Relaxed point defects in GeSi7 (R-3m)

Each is one defect in a periodic cell, named by the atoms that it adds and removes. Nearby atoms may have rearranged, and its site needn't be the most stable one. Unless it was free, the lattice is the bulk crystal's, which may come from another functional.

One Ge vacancy (Ge7Si56, charge +2), loosely relaxed in r2SCAN+rVV10:
63
Lattice="0 8.9153 6.3026 7.7208 -4.4576 6.3026 7.7208 4.4576 -6.3026" pbc="T T T"
Si 3.857 2.223 -1.971
Si 11.58 2.232 -1.978
Si 7.728 2.3 -2.031
Si 9.593 5.532 -2.032
Si 7.725 8.924 -1.971
Si 5.861 5.533 -1.932
Si 5.787 3.317 -1.185
Si 9.655 3.342 -1.19
Si 7.743 6.706 -1.184
Si 3.858 -0.027 1.157
Ge 7.697 -0.01 1.205
Si 11.541 -0.036 1.158
Si 1.901 3.33 1.152
Si 5.799 3.335 1.174
Si 9.642 3.35 1.169
Si 13.523 3.4 1.158
Ge 3.855 6.692 1.202
Si 7.734 6.684 1.175
Ge 11.579 6.715 1.206
Si 9.674 10.047 1.157
Si 5.79 10.063 1.154
Si 1.929 1.084 1.9
Si 7.748 11.159 1.902
Si 5.751 1.131 1.981
Si 9.633 1.145 1.976
Si 3.871 4.41 1.97
Si 7.719 4.459 1.967
Si 11.546 4.46 1.978
Si 5.838 7.815 1.97
Si 9.618 7.829 1.981
Si 13.197 1.298 2.101
Si 5.829 1.089 4.318
Si 9.62 1.105 4.311
Si 3.873 4.476 4.307
Si 7.724 4.458 4.323
Si 11.575 4.492 4.312
Si 5.782 7.783 4.307
Si 9.694 7.783 4.317
Si 7.731 -2.244 4.4
Si 1.966 7.782 4.365
Si 13.531 7.803 4.401
Si 5.788 -1.126 5.107
Si 9.654 -1.105 5.105
Ge 3.876 2.221 5.052
Si 7.723 2.239 5.119
Ge 11.561 2.242 5.067
Si 1.947 5.556 5.105
Si 5.803 5.566 5.112
Si 9.645 5.568 5.12
Si 13.506 5.567 5.106
Si 3.884 8.911 5.105
Ge 7.737 8.907 5.052
Si 11.591 8.927 5.107
Si 7.729 2.229 7.483
Si 5.804 5.566 7.479
Si 9.657 5.567 7.484
Si 7.731 0.01 8.283
Si 5.851 3.372 8.307
Si 9.612 3.366 8.298
Si 7.727 6.621 8.307
Si 3.879 6.677 8.271
Si 11.579 6.675 8.283
Ge 7.791 4.42 11.662

One Ge vacancy (Ge7Si56, charge -2, atomic moments summing to 0.9 μB), loosely relaxed in r2SCAN+rVV10:
63
Lattice="0 8.9153 6.3026 7.7208 -4.4576 6.3026 7.7208 4.4576 -6.3026" pbc="T T T"
Si 5.83 5.552 -2.107
Si 3.859 2.233 -1.975
Si 11.581 2.23 -1.969
Si 7.713 2.291 -2.047
Si 9.591 5.549 -2.048
Si 7.72 8.916 -1.975
Si 5.79 3.371 -1.202
Si 9.636 3.353 -1.191
Si 7.697 6.675 -1.2
Si 3.786 0.031 1.196
Ge 7.72 0.018 1.22
Si 11.693 0.046 1.213
Si 13.527 3.229 1.213
Si 1.901 3.296 1.183
Si 5.782 3.344 1.169
Si 9.665 3.338 1.179
Ge 3.835 6.702 1.198
Si 7.718 6.692 1.171
Ge 11.568 6.682 1.22
Si 5.82 10.078 1.183
Si 9.593 10.076 1.196
Si 13.863 0.918 1.829
Si 1.72 1.017 1.872
Si 7.706 11.365 1.875
Si 5.736 1.125 1.972
Si 9.715 1.113 1.963
Si 3.844 4.427 1.976
Si 11.616 4.408 1.965
Si 7.721 4.457 1.96
Si 5.81 7.83 1.975
Si 9.616 7.842 1.974
Si 5.812 1.084 4.321
Si 9.643 1.11 4.312
Si 3.84 4.483 4.325
Si 7.719 4.461 4.327
Si 11.583 4.469 4.314
Si 5.759 7.804 4.325
Si 9.69 7.799 4.323
Si 7.723 -2.268 4.387
Si 1.889 7.828 4.35
Si 13.55 7.822 4.387
Si 5.798 -1.128 5.148
Si 9.639 -1.107 5.12
Ge 3.848 2.216 5.075
Si 7.721 2.228 5.117
Ge 11.623 2.206 5.072
Si 1.918 5.597 5.127
Si 5.78 5.577 5.12
Si 9.654 5.575 5.119
Si 13.502 5.582 5.119
Si 3.836 8.917 5.127
Ge 7.725 8.932 5.075
Si 11.6 8.918 5.148
Si 7.715 2.225 7.49
Si 5.777 5.581 7.494
Si 9.654 5.584 7.492
Si 7.698 -0.015 8.261
Si 5.818 3.367 8.309
Si 9.609 3.37 8.303
Si 3.834 6.703 8.268
Si 7.714 6.655 8.309
Si 11.587 6.716 8.261
Ge 7.745 4.447 11.781

One Ge vacancy (Ge7Si56, charge -4), relaxed in r2SCAN+rVV10:
63
Lattice="0 8.9153 6.3026 7.7208 -4.4576 6.3026 7.7208 4.4576 -6.3026" pbc="T T T"
Si 5.93 5.494 -2.234
Si 3.853 2.245 -1.975
Si 11.578 2.232 -1.959
Si 7.7 2.259 -2.021
Si 9.616 5.577 -2.019
Si 7.706 8.915 -1.975
Si 5.792 3.376 -1.182
Si 9.628 3.358 -1.188
Si 7.695 6.671 -1.18
Ge 7.721 0.039 1.229
Si 3.685 0.077 1.234
Si 11.854 0.052 1.22
Si 13.606 3.082 1.221
Si 1.909 3.307 1.207
Si 9.699 3.318 1.184
Si 5.778 3.351 1.189
Ge 3.836 6.702 1.175
Si 7.71 6.695 1.19
Ge 11.548 6.668 1.228
Si 5.811 10.066 1.206
Si 9.499 10.146 1.234
Si 14.406 0.599 1.648
Si 1.586 1.062 1.936
Si 9.795 1.07 1.933
Si 11.694 4.357 1.936
Si 7.595 11.469 1.934
Si 5.699 1.126 1.975
Si 3.834 4.447 1.984
Si 7.742 4.446 1.967
Si 5.788 7.83 1.986
Si 9.598 7.877 1.975
Si 7.704 -2.252 4.339
Si 5.807 1.1 4.325
Si 9.676 1.102 4.292
Si 11.606 4.444 4.293
Si 3.813 4.51 4.342
Si 7.71 4.465 4.333
Si 5.724 7.818 4.344
Si 9.672 7.795 4.325
Si 13.524 7.83 4.339
Si 1.817 7.868 4.378
Ge 11.708 2.157 5.019
Si 9.623 -1.11 5.129
Ge 3.845 2.239 5.1
Si 7.742 2.224 5.104
Si 5.763 5.589 5.125
Si 9.666 5.558 5.105
Si 13.496 5.596 5.128
Ge 7.707 8.926 5.1
Si 5.796 -1.112 5.158
Si 1.878 5.627 5.153
Si 3.788 8.936 5.154
Si 11.582 8.912 5.158
Si 7.706 2.237 7.483
Si 5.742 5.601 7.497
Si 9.638 5.584 7.484
Si 7.686 -0.006 8.253
Si 5.783 3.368 8.286
Si 9.6 3.375 8.315
Si 3.787 6.731 8.276
Si 7.696 6.682 8.287
Si 11.571 6.722 8.253
Ge 7.624 4.515 11.758

One Ge vacancy (Ge7Si56, charge +1, atomic moments summing to 0.4 μB), loosely relaxed in r2SCAN+rVV10:
63
Lattice="0 8.9153 6.3026 7.7208 -4.4576 6.3026 7.7208 4.4576 -6.3026" pbc="T T T"
Si 3.859 2.231 -1.976
Si 11.582 2.23 -1.976
Si 7.717 2.311 -2.026
Si 9.577 5.535 -2.03
Si 5.83 5.551 -2.01
Si 7.72 8.918 -1.976
Si 9.653 3.343 -1.185
Si 5.782 3.35 -1.192
Si 7.711 6.692 -1.192
Si 3.858 -0.019 1.156
Ge 7.714 0.008 1.221
Si 11.585 -0.008 1.172
Si 1.895 3.338 1.154
Si 5.793 3.347 1.171
Si 9.648 3.347 1.178
Si 13.52 3.347 1.172
Ge 3.837 6.701 1.202
Si 7.72 6.683 1.171
Ge 11.574 6.692 1.222
Si 9.667 10.043 1.158
Si 5.78 10.064 1.155
Si 1.915 1.08 1.89
Si 13.503 1.12 1.938
Si 7.744 11.17 1.897
Si 5.753 1.138 1.977
Si 9.675 1.135 1.974
Si 3.865 4.419 1.978
Si 11.577 4.429 1.975
Si 7.721 4.458 1.967
Si 5.827 7.816 1.978
Si 9.613 7.822 1.976
Si 5.82 1.099 4.317
Si 9.628 1.119 4.313
Si 3.863 4.479 4.315
Si 7.718 4.462 4.325
Si 11.568 4.479 4.314
Si 5.774 7.789 4.315
Si 9.681 7.786 4.316
Si 7.722 -2.237 4.409
Si 1.936 7.799 4.377
Si 13.524 7.81 4.413
Si 5.785 -1.112 5.12
Si 9.653 -1.097 5.104
Ge 3.864 2.222 5.064
Si 7.722 2.239 5.117
Ge 11.586 2.228 5.078
Si 1.936 5.564 5.104
Si 5.797 5.569 5.117
Si 9.644 5.568 5.118
Si 13.5 5.565 5.104
Si 3.872 8.917 5.103
Ge 7.729 8.914 5.064
Si 11.578 8.921 5.121
Si 7.72 2.235 7.484
Si 5.797 5.57 7.485
Si 9.647 5.572 7.484
Si 7.712 0.01 8.271
Si 5.842 3.373 8.314
Si 9.603 3.372 8.312
Si 7.721 6.63 8.312
Si 3.871 6.681 8.272
Si 11.57 6.69 8.272
Ge 7.774 4.435 11.742

One Ge vacancy (Ge7Si56, charge -1, atomic moments summing to 0.5 μB), loosely relaxed in r2SCAN+rVV10:
63
Lattice="0 8.9153 6.3026 7.7208 -4.4576 6.3026 7.7208 4.4576 -6.3026" pbc="T T T"
Si 5.822 5.562 -2.105
Si 3.864 2.231 -1.968
Si 11.587 2.229 -1.967
Si 7.744 2.313 -2.011
Si 9.57 5.506 -2.023
Si 7.723 8.915 -1.971
Si 5.792 3.379 -1.208
Si 7.692 6.675 -1.198
Si 9.661 3.338 -1.125
Si 3.789 -0.016 1.2
Ge 7.704 0.032 1.206
Si 11.664 0.061 1.213
Si 1.817 3.158 1.185
Si 5.773 3.348 1.162
Si 9.659 3.34 1.231
Si 13.493 3.277 1.212
Ge 3.841 6.698 1.204
Si 7.709 6.695 1.171
Ge 11.548 6.685 1.198
Si 9.665 10.064 1.192
Si 5.905 10.212 1.19
Si 13.775 0.999 1.824
Si 1.625 0.748 1.909
Si 7.927 11.499 1.925
Si 5.718 1.132 1.968
Si 9.692 1.113 1.99
Si 3.802 4.367 1.965
Si 11.597 4.434 1.995
Si 7.708 4.46 1.972
Si 9.607 7.836 1.977
Si 5.839 7.89 1.971
Si 7.702 -2.217 4.343
Si 5.806 1.097 4.313
Si 9.639 1.1 4.339
Si 3.838 4.48 4.307
Si 7.723 4.46 4.333
Si 11.594 4.482 4.344
Si 5.756 7.809 4.314
Si 9.681 7.797 4.323
Si 13.497 7.816 4.342
Si 1.901 7.82 4.356
Si 5.784 -1.107 5.147
Si 9.633 -1.131 5.129
Ge 3.834 2.214 5.051
Si 7.719 2.225 5.121
Ge 11.616 2.212 5.083
Si 1.925 5.59 5.125
Si 5.783 5.575 5.101
Si 9.658 5.576 5.127
Si 13.524 5.601 5.133
Si 3.839 8.915 5.132
Ge 7.72 8.932 5.063
Si 11.58 8.924 5.149
Si 7.73 2.207 7.488
Si 5.819 5.561 7.472
Si 9.687 5.588 7.494
Si 7.694 -0.035 8.267
Si 5.82 3.348 8.271
Si 9.613 3.371 8.304
Si 3.898 6.671 8.27
Si 7.737 6.662 8.275
Si 11.616 6.739 8.271
Ge 7.693 4.48 11.624

One Ge vacancy (Ge7Si56, charge -3, atomic moments summing to 0.4 μB), loosely relaxed in r2SCAN+rVV10:
63
Lattice="0 8.9153 6.3026 7.7208 -4.4576 6.3026 7.7208 4.4576 -6.3026" pbc="T T T"
Si 5.871 5.532 -2.149
Si 3.86 2.232 -1.968
Si 11.583 2.228 -1.969
Si 7.727 2.286 -2.024
Si 9.614 5.548 -2.018
Si 7.719 8.916 -1.968
Si 9.648 3.35 -1.157
Si 5.797 3.372 -1.191
Si 7.705 6.672 -1.187
Si 3.742 0.043 1.225
Ge 7.726 0.029 1.21
Si 11.747 0.041 1.197
Si 1.882 3.229 1.199
Si 13.561 3.189 1.198
Si 5.776 3.345 1.179
Si 9.679 3.327 1.208
Ge 3.832 6.705 1.191
Si 7.711 6.702 1.182
Ge 11.564 6.668 1.207
Si 5.864 10.133 1.191
Si 9.57 10.103 1.219
Si 14.026 0.832 1.741
Si 1.62 0.926 1.944
Si 7.742 11.49 1.928
Si 5.725 1.121 1.968
Si 9.748 1.092 1.962
Si 3.822 4.417 1.973
Si 11.647 4.387 1.963
Si 7.723 4.457 1.966
Si 5.806 7.861 1.974
Si 9.616 7.85 1.968
Si 7.709 -2.277 4.329
Si 5.811 1.094 4.318
Si 9.656 1.092 4.317
Si 3.819 4.498 4.326
Si 7.717 4.462 4.331
Si 11.6 4.461 4.317
Si 5.732 7.823 4.328
Si 9.678 7.799 4.319
Si 13.541 7.831 4.315
Si 1.809 7.869 4.38
Si 5.806 -1.124 5.131
Si 9.622 -1.134 5.126
Ge 3.846 2.227 5.08
Si 7.731 2.222 5.115
Ge 11.658 2.182 5.055
Si 1.898 5.626 5.142
Si 5.769 5.588 5.107
Si 9.663 5.57 5.115
Si 13.51 5.607 5.118
Si 3.793 8.92 5.147
Ge 7.713 8.934 5.078
Si 11.598 8.907 5.131
Si 7.721 2.221 7.487
Si 5.778 5.584 7.478
Si 9.66 5.581 7.488
Si 7.707 -0.024 8.262
Si 5.799 3.356 8.271
Si 9.608 3.371 8.327
Si 3.836 6.706 8.265
Si 7.717 6.674 8.28
Si 11.597 6.717 8.262
Ge 7.619 4.5 11.791

One Si vacancy (Ge8Si55, charge +2), relaxed in r2SCAN+rVV10:
63
Lattice="0 8.9153 6.3026 7.7208 -4.4576 6.3026 7.7208 4.4576 -6.3026" pbc="T T T"
Ge 7.673 4.385 -5.102
Si 7.699 2.212 -1.996
Si 11.589 2.223 -1.981
Si 9.645 5.548 -1.985
Si 5.828 5.557 -1.973
Si 7.756 8.895 -1.964
Si 3.878 2.219 -1.908
Si 5.809 3.349 -1.182
Si 9.661 3.334 -1.21
Si 7.741 6.671 -1.19
Si 3.864 -0.014 1.178
Ge 7.706 0.007 1.225
Si 11.593 0.056 1.153
Si 1.936 3.339 1.189
Si 5.806 3.346 1.179
Si 9.649 3.348 1.18
Si 13.53 3.335 1.181
Si 7.746 6.701 1.167
Ge 11.597 6.676 1.204
Ge 3.9 6.763 1.202
Si 9.65 9.999 1.166
Si 5.891 7.905 1.948
Si 7.676 11.003 1.944
Si 1.953 1.087 1.978
Si 5.756 1.133 1.983
Si 9.64 1.14 1.999
Si 13.501 1.128 1.994
Si 3.895 4.449 1.979
Si 11.612 4.433 1.971
Si 7.718 4.466 1.971
Si 9.654 7.798 1.977
Si 7.718 -2.212 4.337
Si 5.829 1.092 4.323
Si 9.635 1.108 4.338
Si 3.878 4.473 4.318
Si 7.73 4.453 4.323
Si 1.962 7.776 4.329
Si 5.794 7.826 4.309
Si 9.681 7.783 4.317
Si 11.588 4.468 4.36
Si 13.505 7.792 4.36
Si 5.79 -1.119 5.12
Si 9.624 -1.099 5.129
Ge 3.884 2.214 5.085
Si 7.724 2.231 5.121
Ge 11.596 2.212 5.095
Si 1.954 5.562 5.112
Si 5.803 5.565 5.093
Si 9.653 5.575 5.103
Si 13.55 5.552 5.075
Si 3.864 8.896 5.12
Ge 7.744 8.902 5.121
Si 11.578 8.913 5.103
Si 7.738 2.218 7.484
Si 9.609 5.534 7.456
Si 5.785 5.57 7.482
Si 7.723 -0.001 8.27
Si 5.826 3.327 8.274
Si 9.635 3.346 8.297
Si 3.85 6.684 8.272
Si 7.692 6.68 8.302
Si 11.232 6.889 8.415
Ge 7.743 4.453 11.398

One Si vacancy (Ge8Si55, charge -2), relaxed in r2SCAN+rVV10:
63
Lattice="0 8.9153 6.3026 7.7208 -4.4576 6.3026 7.7208 4.4576 -6.3026" pbc="T T T"
Ge 7.71 4.455 -5.101
Si 11.576 2.201 -1.982
Si 5.819 5.537 -1.958
Si 9.649 5.582 -1.98
Si 7.708 8.922 -2.026
Si 3.868 2.223 -1.909
Si 7.701 2.242 -1.941
Si 9.644 3.35 -1.193
Si 7.725 6.698 -1.201
Si 5.79 3.296 -1.036
Si 13.509 3.395 1.017
Ge 11.609 6.67 1.063
Si 11.573 -0.01 1.189
Si 1.949 3.33 1.177
Si 9.653 3.336 1.177
Ge 3.857 6.696 1.202
Si 7.717 6.704 1.166
Si 5.789 10.03 1.184
Si 9.63 10.022 1.163
Si 4.006 0.053 1.443
Ge 7.509 0.119 1.419
Si 5.814 3.189 1.44
Si 13.48 1.153 1.941
Si 11.597 4.443 1.925
Si 1.957 1.101 1.98
Si 9.647 1.106 1.968
Si 3.884 4.439 1.979
Si 7.72 4.483 1.967
Si 5.809 7.822 1.999
Si 9.644 7.804 1.955
Si 7.709 11.117 1.999
Si 5.784 1.104 3.144
Si 7.695 -2.211 4.307
Si 9.618 1.128 4.31
Si 3.851 4.451 4.321
Si 7.744 4.472 4.324
Si 11.59 4.487 4.288
Si 1.977 7.794 4.346
Si 9.652 7.799 4.337
Si 13.488 7.778 4.289
Si 5.766 7.808 4.362
Si 5.763 -0.96 4.839
Ge 4.068 2.107 4.872
Si 7.571 2.175 4.852
Si 9.629 -1.102 5.113
Ge 11.586 2.233 5.082
Si 1.921 5.561 5.1
Si 5.782 5.57 5.11
Si 9.668 5.579 5.125
Si 13.51 5.572 5.106
Si 11.582 8.897 5.125
Ge 7.687 8.932 5.228
Si 3.901 8.938 5.269
Si 7.68 2.207 7.326
Si 5.797 5.572 7.48
Si 9.659 5.583 7.491
Si 7.71 0.006 8.199
Si 5.81 3.335 8.229
Si 9.604 3.352 8.247
Si 3.833 6.669 8.267
Si 7.729 6.69 8.268
Si 11.592 6.681 8.316
Ge 7.719 4.448 11.385

One Si vacancy (Ge8Si55, charge -4), relaxed in r2SCAN+rVV10:
63
Lattice="0 8.9153 6.3026 7.7208 -4.4576 6.3026 7.7208 4.4576 -6.3026" pbc="T T T"
Ge 7.697 4.471 -5.096
Si 3.811 2.256 -1.958
Si 7.711 2.256 -1.974
Si 5.842 5.583 -1.967
Si 7.755 8.895 -1.964
Si 11.578 2.247 -1.942
Si 9.901 5.633 -1.931
Si 5.77 3.362 -1.184
Si 9.631 3.392 -1.198
Si 7.84 6.635 -1.221
Ge 11.625 6.662 0.896
Si 3.848 0.033 1.18
Si 11.529 0.025 1.204
Si 1.921 3.349 1.199
Si 5.755 3.335 1.181
Si 9.644 3.361 1.183
Si 13.474 3.356 1.161
Ge 3.836 6.699 1.209
Si 7.754 6.687 1.162
Si 5.783 10.032 1.188
Si 9.665 10.001 1.163
Ge 7.577 0.083 1.276
Si 9.717 7.762 1.944
Si 1.925 1.127 2.025
Si 9.597 1.148 2.016
Si 13.46 1.149 1.99
Si 3.847 4.455 2.026
Si 7.693 4.461 1.984
Si 11.564 4.501 1.977
Si 5.819 7.803 1.971
Si 7.73 11.117 1.971
Si 5.636 1.201 2.18
Si 11.571 4.482 4.327
Si 1.945 7.751 4.337
Si 5.761 7.793 4.328
Si 9.668 7.792 4.301
Si 13.485 7.797 4.324
Si 7.592 -2.125 4.372
Si 9.497 1.175 4.374
Si 3.931 4.209 4.374
Si 7.706 4.449 4.362
Ge 4.873 1.642 4.659
Si 9.579 -1.072 5.128
Si 5.683 -0.894 5.101
Si 7.478 2.21 5.102
Ge 11.551 2.215 5.084
Si 2.032 5.494 5.083
Si 5.739 5.562 5.104
Si 9.632 5.586 5.129
Si 13.522 5.566 5.118
Si 3.834 8.923 5.119
Ge 7.712 8.919 5.13
Si 11.561 8.924 5.128
Si 7.694 2.255 7.463
Si 5.771 5.569 7.485
Si 9.605 5.605 7.508
Si 7.692 0.017 8.271
Si 5.747 3.336 8.277
Si 9.596 3.372 8.295
Si 3.842 6.707 8.285
Si 7.665 6.716 8.316
Si 11.559 6.701 8.281
Ge 7.715 4.492 11.385

One Si vacancy (Ge8Si55, charge +1, atomic moments summing to 0.4 μB), loosely relaxed in r2SCAN+rVV10:
63
Lattice="0 8.9153 6.3026 7.7208 -4.4576 6.3026 7.7208 4.4576 -6.3026" pbc="T T T"
Ge 7.658 4.38 -5.1
Si 3.864 2.227 -1.959
Si 7.685 2.215 -1.994
Si 11.583 2.23 -1.973
Si 5.825 5.551 -1.979
Si 9.636 5.553 -1.981
Si 7.749 8.899 -1.967
Si 5.787 3.34 -1.178
Si 9.651 3.337 -1.206
Si 7.731 6.674 -1.186
Si 3.859 -0.008 1.184
Ge 7.713 0.005 1.235
Si 11.578 0.009 1.18
Si 1.93 3.344 1.176
Si 5.796 3.347 1.184
Si 9.64 3.339 1.187
Si 13.521 3.339 1.181
Si 7.739 6.702 1.175
Ge 11.588 6.681 1.21
Ge 3.897 6.78 1.204
Si 9.645 10.005 1.173
Si 5.899 7.95 1.941
Si 7.639 10.971 1.933
Si 1.942 1.09 1.981
Si 5.76 1.13 1.985
Si 9.664 1.129 1.99
Si 13.479 1.126 1.983
Si 11.601 4.435 1.973
Si 3.888 4.458 1.981
Si 7.714 4.467 1.974
Si 9.646 7.803 1.984
Si 7.724 -2.203 4.331
Si 5.822 1.096 4.327
Si 9.631 1.1 4.332
Si 3.87 4.478 4.322
Si 7.721 4.455 4.33
Si 1.966 7.781 4.324
Si 5.785 7.837 4.314
Si 9.685 7.781 4.326
Si 11.577 4.474 4.367
Si 13.496 7.801 4.365
Si 5.793 -1.119 5.12
Si 9.647 -1.112 5.12
Ge 3.877 2.217 5.089
Si 7.725 2.228 5.12
Ge 11.591 2.212 5.093
Si 1.946 5.568 5.115
Si 5.795 5.572 5.098
Si 9.642 5.572 5.125
Si 13.548 5.555 5.089
Si 3.861 8.92 5.125
Ge 7.743 8.902 5.127
Si 11.576 8.924 5.125
Si 7.729 2.223 7.485
Si 5.788 5.583 7.49
Si 9.642 5.57 7.482
Si 7.721 0 8.268
Si 5.818 3.335 8.276
Si 9.625 3.366 8.286
Si 3.847 6.686 8.276
Si 7.714 6.667 8.292
Si 11.519 6.722 8.299
Ge 7.742 4.458 11.395

One Si vacancy (Ge8Si55, charge -1, atomic moments summing to 0.4 μB), relaxed in r2SCAN+rVV10:
63
Lattice="0 8.9153 6.3026 7.7208 -4.4576 6.3026 7.7208 4.4576 -6.3026" pbc="T T T"
Ge 7.709 4.448 -5.103
Si 11.573 2.22 -1.984
Si 5.817 5.543 -1.958
Si 9.646 5.585 -1.972
Si 7.706 8.923 -2.016
Si 3.866 2.224 -1.925
Si 7.704 2.241 -1.943
Si 9.642 3.355 -1.191
Si 7.721 6.7 -1.196
Si 5.789 3.29 -1.055
Si 13.509 3.398 1.038
Ge 11.609 6.669 1.063
Si 11.577 -0.012 1.181
Si 1.94 3.335 1.175
Si 9.656 3.331 1.175
Ge 3.864 6.7 1.199
Si 7.712 6.699 1.167
Si 5.788 10.031 1.181
Si 9.634 10.03 1.166
Si 3.969 0.062 1.412
Ge 7.514 0.118 1.42
Si 5.79 3.218 1.409
Si 13.482 1.146 1.943
Si 11.593 4.444 1.928
Si 1.945 1.115 1.991
Si 9.652 1.102 1.96
Si 3.865 4.442 1.99
Si 7.726 4.466 1.969
Si 5.814 7.823 2.001
Si 9.648 7.801 1.957
Si 7.712 11.112 2.001
Si 5.787 1.109 3.144
Si 7.713 -2.214 4.299
Si 9.631 1.113 4.299
Si 3.845 4.453 4.33
Si 7.724 4.468 4.319
Si 11.587 4.492 4.287
Si 1.97 7.792 4.344
Si 9.649 7.8 4.334
Si 13.483 7.778 4.287
Si 5.77 7.807 4.36
Si 5.788 -0.987 4.874
Ge 4.063 2.109 4.872
Si 7.609 2.168 4.881
Si 9.637 -1.107 5.113
Ge 11.588 2.239 5.084
Si 1.918 5.563 5.106
Si 5.774 5.572 5.113
Si 9.664 5.571 5.122
Si 13.51 5.571 5.109
Si 11.586 8.902 5.121
Si 3.905 8.941 5.25
Ge 7.687 8.932 5.229
Si 7.673 2.203 7.345
Si 5.803 5.573 7.479
Si 9.66 5.58 7.485
Si 7.711 0.004 8.214
Si 5.806 3.338 8.231
Si 9.61 3.351 8.247
Si 3.853 6.675 8.272
Si 7.733 6.689 8.262
Si 11.592 6.68 8.305
Ge 7.714 4.442 11.387

One Si vacancy (Ge8Si55, charge -3, atomic moments summing to 0.5 μB), loosely relaxed in r2SCAN+rVV10:
63
Lattice="0 8.9153 6.3026 7.7208 -4.4576 6.3026 7.7208 4.4576 -6.3026" pbc="T T T"
Ge 7.685 4.468 -5.091
Si 3.816 2.256 -1.962
Si 7.707 2.262 -1.972
Si 11.563 2.257 -1.953
Si 5.838 5.588 -1.967
Si 7.736 8.899 -1.961
Si 9.899 5.664 -1.949
Si 5.766 3.36 -1.183
Si 9.632 3.41 -1.201
Si 7.832 6.642 -1.222
Ge 11.627 6.717 0.879
Si 3.84 0.03 1.174
Si 11.531 0.029 1.201
Si 1.907 3.338 1.191
Si 5.763 3.33 1.187
Si 9.642 3.369 1.177
Si 13.475 3.377 1.167
Ge 3.836 6.681 1.233
Si 7.752 6.688 1.16
Si 5.773 10.026 1.192
Si 9.649 10.012 1.178
Ge 7.601 0.074 1.268
Si 9.705 7.775 1.947
Si 1.914 1.121 2.014
Si 9.608 1.155 2.009
Si 13.454 1.155 1.985
Si 3.841 4.404 2.04
Si 7.695 4.466 1.982
Si 11.56 4.518 1.951
Si 5.818 7.793 1.973
Si 7.712 11.117 1.978
Si 5.652 1.178 2.151
Si 11.566 4.496 4.318
Si 1.941 7.768 4.334
Si 5.747 7.775 4.326
Si 9.663 7.797 4.303
Si 13.473 7.796 4.329
Si 7.62 -2.13 4.359
Si 9.517 1.167 4.367
Si 3.888 4.233 4.411
Si 7.707 4.441 4.357
Ge 4.97 1.554 4.628
Si 9.592 -1.073 5.125
Si 5.694 -0.934 5.103
Si 7.512 2.203 5.111
Ge 11.554 2.216 5.092
Si 1.987 5.518 5.106
Si 5.749 5.533 5.131
Si 9.63 5.587 5.13
Si 13.511 5.568 5.125
Si 3.836 8.924 5.116
Ge 7.703 8.912 5.127
Si 11.559 8.932 5.131
Si 7.697 2.258 7.471
Si 5.778 5.577 7.506
Si 9.617 5.605 7.504
Si 7.696 0.024 8.276
Si 5.755 3.346 8.285
Si 9.6 3.372 8.293
Si 3.837 6.71 8.279
Si 7.682 6.714 8.31
Si 11.561 6.704 8.281
Ge 7.7 4.49 11.393

One interstitial Ge atom (Ge9Si56, charge +2), relaxed in r2SCAN+rVV10:
65
Lattice="0 8.9153 6.3026 7.7208 -4.4576 6.3026 7.7208 4.4576 -6.3026" pbc="T T T"
Ge 7.743 4.463 -5.095
Si 3.871 2.239 -1.962
Si 7.748 2.25 -1.977
Si 11.592 2.238 -1.967
Si 5.98 5.481 -2.028
Si 9.661 5.564 -1.978
Si 7.731 8.925 -1.964
Si 5.814 3.308 -1.17
Si 9.665 3.353 -1.185
Si 7.779 6.711 -1.167
Si 3.87 0.005 1.188
Ge 7.725 0.019 1.212
Si 11.592 0.009 1.189
Si 1.934 3.337 1.193
Si 5.804 3.351 1.184
Si 9.657 3.354 1.172
Si 13.523 3.353 1.189
Si 7.733 6.694 1.187
Ge 11.583 6.701 1.214
Si 9.665 10.045 1.191
Si 5.811 10.052 1.193
Ge 3.922 6.662 1.269
Si 13.507 1.133 1.948
Si 7.728 4.468 1.949
Si 1.964 1.128 1.984
Si 5.764 1.134 1.965
Si 9.677 1.143 1.956
Si 3.861 4.402 1.998
Si 11.583 4.445 1.952
Si 5.849 7.849 1.996
Si 9.634 7.839 1.963
Si 7.739 11.135 1.985
Si 7.728 -2.203 4.335
Si 5.757 1.046 4.289
Si 9.642 1.064 4.295
Si 3.868 4.483 4.335
Si 7.683 4.496 4.302
Si 11.632 4.514 4.292
Si 5.788 7.803 4.334
Si 13.504 7.801 4.332
Si 9.71 7.894 4.286
Si 1.988 7.784 4.444
Ge 11.765 2.135 5.025
Si 5.791 -1.129 5.131
Si 9.654 -1.129 5.14
Ge 3.872 2.241 5.108
Si 7.639 2.192 5.088
Si 1.939 5.559 5.146
Si 5.772 5.597 5.139
Si 13.537 5.597 5.14
Si 9.655 5.693 5.085
Si 3.892 8.937 5.144
Ge 7.732 8.925 5.106
Si 11.612 8.948 5.132
Ge 9.708 3.337 5.927
Si 7.682 2.215 7.528
Si 5.791 5.591 7.495
Si 9.656 5.639 7.528
Si 7.729 -0.014 8.29
Si 5.794 3.385 8.294
Si 3.865 6.701 8.283
Si 7.701 6.692 8.297
Si 11.612 6.71 8.292
Si 9.627 3.374 8.417
Ge 7.727 4.467 11.404
